Relaxed structures from a DFT study of CHCH2CHC adsorbed on Ir(211)

They can include metastable forms and reference structures, such as a clean host or a free molecule. Learned potentials proposed many of the starting structures, and made any amorphous part.

A slab (C4H4Ir72), relaxed in rev-vdW-DF2 with the first 36 atoms held:
80
Lattice="10.5678 0 0 -2.1136 10.3543 0 0 0 25" pbc="T T F"
Ir 9.511 0.863 6
Ir 7.397 2.589 6
Ir 5.284 4.314 6
Ir 3.17 6.04 6
Ir 1.057 7.766 6
Ir -1.057 9.492 6
Ir 3.523 0 6.788
Ir 1.409 1.726 6.788
Ir -0.705 3.451 6.788
Ir 7.75 5.177 6.788
Ir 5.636 6.903 6.788
Ir 3.523 8.629 6.788
Ir 5.988 0.863 7.575
Ir 3.875 2.589 7.575
Ir 1.761 4.314 7.575
Ir -0.352 6.04 7.575
Ir 8.102 7.766 7.575
Ir 5.988 9.492 7.575
Ir 0 0 8.363
Ir 8.454 1.726 8.363
Ir 6.341 3.451 8.363
Ir 4.227 5.177 8.363
Ir 2.114 6.903 8.363
Ir 0 8.629 8.363
Ir 2.466 0.863 9.151
Ir 0.352 2.589 9.151
Ir 8.806 4.314 9.151
Ir 6.693 6.04 9.151
Ir 4.579 7.766 9.151
Ir 2.466 9.492 9.151
Ir 7.045 0 9.938
Ir 4.932 1.726 9.938
Ir 2.818 3.451 9.938
Ir 0.705 5.177 9.938
Ir -1.409 6.903 9.938
Ir 7.045 8.629 9.938
Ir 9.5 0.849 10.718
Ir 7.386 2.566 10.709
Ir 5.279 4.296 10.714
Ir 3.162 6.026 10.714
Ir 1.042 7.754 10.704
Ir -1.068 9.481 10.713
Ir 1.391 1.698 11.453
Ir 9.84 3.43 11.46
Ir 7.723 5.151 11.462
Ir 5.627 6.88 11.456
Ir 3.508 8.595 11.484
Ir 1.387 10.332 11.461
Ir 1.767 4.32 12.25
Ir -0.342 6.051 12.249
Ir 8.1 7.776 12.25
Ir 5.989 0.87 12.253
Ir 3.872 2.603 12.265
Ir 5.976 9.48 12.263
Ir 6.365 3.409 13.107
Ir 4.204 5.126 13.13
Ir 2.072 6.925 13.087
Ir -0.011 8.633 13.148
Ir 10.566 0 13.156
Ir 8.463 1.721 13.162
Ir 2.446 0.854 13.787
Ir 0.333 2.563 13.766
Ir 8.798 4.3 13.787
Ir 2.441 9.495 13.789
Ir 6.748 6.015 13.892
Ir 4.527 7.793 13.9
Ir 4.864 1.663 14.505
Ir 0.687 5.129 14.545
Ir 9.131 6.838 14.496
Ir 7.031 8.614 14.508
Ir 4.866 10.331 14.51
Ir 2.744 3.413 14.576
C 4.966 5.942 14.783
C 4.316 6.513 15.885
C 2.19 4.872 15.95
C 3.052 5.991 16.532
H 4.946 7.072 16.587
H 1.676 4.367 16.794
H 2.396 6.85 16.77
H 3.397 5.626 17.522

A slab (C4H4Ir72), relaxed in rev-vdW-DF2 with the first 36 atoms held:
80
Lattice="10.5678 0 0 -2.1136 10.3543 0 0 0 25" pbc="T T F"
Ir 9.511 0.863 6
Ir 7.397 2.589 6
Ir 5.284 4.314 6
Ir 3.17 6.04 6
Ir 1.057 7.766 6
Ir -1.057 9.492 6
Ir 3.523 0 6.788
Ir 1.409 1.726 6.788
Ir -0.705 3.451 6.788
Ir 7.75 5.177 6.788
Ir 5.636 6.903 6.788
Ir 3.523 8.629 6.788
Ir 5.988 0.863 7.575
Ir 3.875 2.589 7.575
Ir 1.761 4.314 7.575
Ir -0.352 6.04 7.575
Ir 8.102 7.766 7.575
Ir 5.988 9.492 7.575
Ir 0 0 8.363
Ir 8.454 1.726 8.363
Ir 6.341 3.451 8.363
Ir 4.227 5.177 8.363
Ir 2.114 6.903 8.363
Ir 0 8.629 8.363
Ir 2.466 0.863 9.151
Ir 0.352 2.589 9.151
Ir 8.806 4.314 9.151
Ir 6.693 6.04 9.151
Ir 4.579 7.766 9.151
Ir 2.466 9.492 9.151
Ir 7.045 0 9.938
Ir 4.932 1.726 9.938
Ir 2.818 3.451 9.938
Ir 0.705 5.177 9.938
Ir -1.409 6.903 9.938
Ir 7.045 8.629 9.938
Ir 9.489 0.853 10.691
Ir 7.379 2.569 10.718
Ir 5.276 4.31 10.707
Ir 3.162 6.033 10.712
Ir 1.048 7.741 10.708
Ir -1.055 9.472 10.695
Ir 1.399 1.718 11.452
Ir 9.83 3.394 11.499
Ir 7.731 5.151 11.461
Ir 5.617 6.885 11.457
Ir 3.501 8.605 11.473
Ir 1.382 10.337 11.476
Ir 3.875 2.606 12.243
Ir 1.778 4.318 12.246
Ir 5.986 0.88 12.256
Ir -0.34 6.032 12.255
Ir 8.105 7.768 12.251
Ir 5.988 9.5 12.257
Ir 8.423 10.317 12.99
Ir 6.338 3.462 13.133
Ir 2.13 6.902 13.14
Ir 0.017 8.582 13.11
Ir 4.237 5.172 13.155
Ir 8.429 1.766 13.36
Ir 8.79 4.35 13.801
Ir 6.686 6.06 13.794
Ir 4.601 7.751 13.8
Ir 2.426 9.476 13.799
Ir 2.443 0.801 13.916
Ir 0.346 2.59 13.888
Ir 4.83 1.653 14.493
Ir 2.804 3.422 14.512
Ir 0.658 5.112 14.503
Ir 9.122 6.852 14.502
Ir 7.082 8.656 14.542
Ir 4.843 10.277 14.495
C 0.585 0.752 14.753
C 8.134 1.345 15.402
C 8.19 10.337 15.682
H 7.553 2.153 15.874
C 9.23 0.854 16.327
H -1.795 9.726 16.389
H 9.72 1.735 16.794
H 8.747 0.294 17.148

A slab (C4H4Ir72), relaxed in rev-vdW-DF2 with the first 36 atoms held:
80
Lattice="10.5678 0 0 -2.1136 10.3543 0 0 0 25" pbc="T T F"
Ir 9.511 0.863 6
Ir 7.397 2.589 6
Ir 5.284 4.314 6
Ir 3.17 6.04 6
Ir 1.057 7.766 6
Ir -1.057 9.492 6
Ir 3.523 0 6.788
Ir 1.409 1.726 6.788
Ir -0.705 3.451 6.788
Ir 7.75 5.177 6.788
Ir 5.636 6.903 6.788
Ir 3.523 8.629 6.788
Ir 5.988 0.863 7.575
Ir 3.875 2.589 7.575
Ir 1.761 4.314 7.575
Ir -0.352 6.04 7.575
Ir 8.102 7.766 7.575
Ir 5.988 9.492 7.575
Ir 0 0 8.363
Ir 8.454 1.726 8.363
Ir 6.341 3.451 8.363
Ir 4.227 5.177 8.363
Ir 2.114 6.903 8.363
Ir 0 8.629 8.363
Ir 2.466 0.863 9.151
Ir 0.352 2.589 9.151
Ir 8.806 4.314 9.151
Ir 6.693 6.04 9.151
Ir 4.579 7.766 9.151
Ir 2.466 9.492 9.151
Ir 7.045 0 9.938
Ir 4.932 1.726 9.938
Ir 2.818 3.451 9.938
Ir 0.705 5.177 9.938
Ir -1.409 6.903 9.938
Ir 7.045 8.629 9.938
Ir 9.492 0.841 10.72
Ir 7.379 2.568 10.719
Ir 5.268 4.292 10.713
Ir 3.161 6.022 10.711
Ir 1.039 7.751 10.714
Ir -1.075 9.474 10.719
Ir 1.388 1.703 11.457
Ir 9.844 3.43 11.455
Ir 7.727 5.154 11.453
Ir 5.62 6.877 11.463
Ir 3.5 8.603 11.468
Ir 1.382 10.332 11.463
Ir 1.779 4.321 12.24
Ir 5.987 0.874 12.263
Ir 3.865 2.61 12.281
Ir -0.348 6.048 12.261
Ir 8.121 7.77 12.268
Ir 6.002 9.492 12.264
Ir 6.325 3.45 13.141
Ir 4.238 5.189 13.12
Ir 2.117 6.909 13.095
Ir -0.002 8.627 13.134
Ir 0.006 0.001 13.151
Ir 8.458 1.727 13.156
Ir 2.454 0.862 13.785
Ir 0.333 2.553 13.76
Ir 8.735 4.277 13.759
Ir 6.704 6.037 13.788
Ir 4.579 7.761 13.783
Ir 2.457 9.496 13.788
Ir 4.865 1.668 14.509
Ir 7.002 8.559 14.509
Ir 4.876 10.289 14.504
Ir 2.782 3.463 14.591
Ir 0.598 5.079 14.552
Ir 9.164 6.824 14.588
C 2.201 4.953 15.781
C -0.11 6.247 16.113
H 1.405 7.812 16.271
C 2.262 5.905 16.742
H -0.717 5.66 16.827
C 1.101 6.886 16.805
H 3.115 6.02 17.421
H 0.876 7.176 17.847

A slab (C4H4Ir72), relaxed in rev-vdW-DF2 with the first 36 atoms held:
80
Lattice="10.5678 0 0 -2.1136 10.3543 0 0 0 25" pbc="T T F"
Ir 9.511 0.863 6
Ir 7.397 2.589 6
Ir 5.284 4.314 6
Ir 3.17 6.04 6
Ir 1.057 7.766 6
Ir -1.057 9.492 6
Ir 3.523 0 6.788
Ir 1.409 1.726 6.788
Ir -0.705 3.451 6.788
Ir 7.75 5.177 6.788
Ir 5.636 6.903 6.788
Ir 3.523 8.629 6.788
Ir 5.988 0.863 7.575
Ir 3.875 2.589 7.575
Ir 1.761 4.314 7.575
Ir -0.352 6.04 7.575
Ir 8.102 7.766 7.575
Ir 5.988 9.492 7.575
Ir 0 0 8.363
Ir 8.454 1.726 8.363
Ir 6.341 3.451 8.363
Ir 4.227 5.177 8.363
Ir 2.114 6.903 8.363
Ir 0 8.629 8.363
Ir 2.466 0.863 9.151
Ir 0.352 2.589 9.151
Ir 8.806 4.314 9.151
Ir 6.693 6.04 9.151
Ir 4.579 7.766 9.151
Ir 2.466 9.492 9.151
Ir 7.045 0 9.938
Ir 4.932 1.726 9.938
Ir 2.818 3.451 9.938
Ir 0.705 5.177 9.938
Ir -1.409 6.903 9.938
Ir 7.045 8.629 9.938
Ir 9.494 0.844 10.717
Ir 7.383 2.572 10.718
Ir 5.266 4.294 10.72
Ir 3.156 6.022 10.713
Ir 1.044 7.749 10.717
Ir -1.072 9.474 10.719
Ir 1.383 1.708 11.452
Ir 9.845 3.437 11.473
Ir 7.736 5.161 11.471
Ir 5.621 6.876 11.457
Ir 3.502 8.605 11.457
Ir 1.39 10.331 11.456
Ir 5.99 0.87 12.253
Ir 3.875 2.6 12.262
Ir 1.758 4.332 12.274
Ir -0.357 6.051 12.255
Ir 8.116 7.755 12.278
Ir 6.002 9.497 12.265
Ir 0.007 0 13.142
Ir 8.459 1.727 13.15
Ir 4.213 5.18 13.129
Ir 2.107 6.901 13.147
Ir 0.007 8.626 13.119
Ir 6.339 3.46 13.16
Ir 2.465 0.848 13.777
Ir 0.367 2.545 13.77
Ir 8.742 4.241 13.843
Ir 6.645 6.045 13.77
Ir 4.561 7.758 13.777
Ir 2.454 9.487 13.776
Ir 4.874 1.657 14.505
Ir 2.781 3.364 14.508
Ir 6.946 8.589 14.509
Ir 4.866 10.287 14.501
Ir 0.764 5.123 14.569
Ir 9.112 7.017 14.672
C 9.479 5.167 15.439
C -0.839 7.487 16.406
C -0.247 5.118 16.581
H -0.866 8.517 16.788
H -0.071 4.193 17.136
C -0.209 6.451 17.289
H 0.819 6.768 17.557
H -0.756 6.408 18.256

A slab (C4H4Ir72), relaxed in rev-vdW-DF2 with the first 36 atoms held:
80
Lattice="10.5678 0 0 -2.1136 10.3543 0 0 0 25" pbc="T T F"
Ir 9.511 0.863 6
Ir 7.397 2.589 6
Ir 5.284 4.314 6
Ir 3.17 6.04 6
Ir 1.057 7.766 6
Ir -1.057 9.492 6
Ir 3.523 0 6.788
Ir 1.409 1.726 6.788
Ir -0.705 3.451 6.788
Ir 7.75 5.177 6.788
Ir 5.636 6.903 6.788
Ir 3.523 8.629 6.788
Ir 5.988 0.863 7.575
Ir 3.875 2.589 7.575
Ir 1.761 4.314 7.575
Ir -0.352 6.04 7.575
Ir 8.102 7.766 7.575
Ir 5.988 9.492 7.575
Ir 0 0 8.363
Ir 8.454 1.726 8.363
Ir 6.341 3.451 8.363
Ir 4.227 5.177 8.363
Ir 2.114 6.903 8.363
Ir 0 8.629 8.363
Ir 2.466 0.863 9.151
Ir 0.352 2.589 9.151
Ir 8.806 4.314 9.151
Ir 6.693 6.04 9.151
Ir 4.579 7.766 9.151
Ir 2.466 9.492 9.151
Ir 7.045 0 9.938
Ir 4.932 1.726 9.938
Ir 2.818 3.451 9.938
Ir 0.705 5.177 9.938
Ir -1.409 6.903 9.938
Ir 7.045 8.629 9.938
Ir 9.491 0.849 10.706
Ir 7.391 2.578 10.715
Ir 5.275 4.303 10.713
Ir 3.164 6.018 10.707
Ir 1.05 7.745 10.706
Ir -1.076 9.483 10.704
Ir 1.396 1.692 11.474
Ir 9.85 3.43 11.466
Ir 7.73 5.152 11.46
Ir 5.621 6.88 11.465
Ir 3.491 8.604 11.482
Ir 1.399 10.344 11.462
Ir 5.985 0.877 12.249
Ir 1.781 4.322 12.249
Ir 8.103 7.765 12.248
Ir 3.886 2.594 12.253
Ir -0.35 6.042 12.272
Ir 5.991 9.499 12.256
Ir -0.035 8.591 13.028
Ir 10.522 0.022 13.111
Ir 4.242 5.175 13.148
Ir 2.145 6.857 13.097
Ir 8.447 1.728 13.16
Ir 6.343 3.455 13.173
Ir 0.342 2.576 13.787
Ir 8.784 4.295 13.777
Ir 6.717 6.034 13.79
Ir 4.58 7.757 13.794
Ir 2.427 0.853 13.907
Ir 2.47 9.453 13.912
Ir 4.907 1.704 14.514
Ir 2.75 3.382 14.499
Ir 7.001 8.563 14.497
Ir 4.875 10.283 14.499
Ir 0.645 5.104 14.573
Ir -1.378 6.95 14.643
C 0.635 9.392 14.791
C -0.084 8.56 15.745
C -0.062 6.206 16.118
H 1.719 7.476 16.329
H -0.892 9.087 16.271
C 0.642 7.481 16.557
H -0.549 5.601 16.899
H 0.52 7.666 17.638
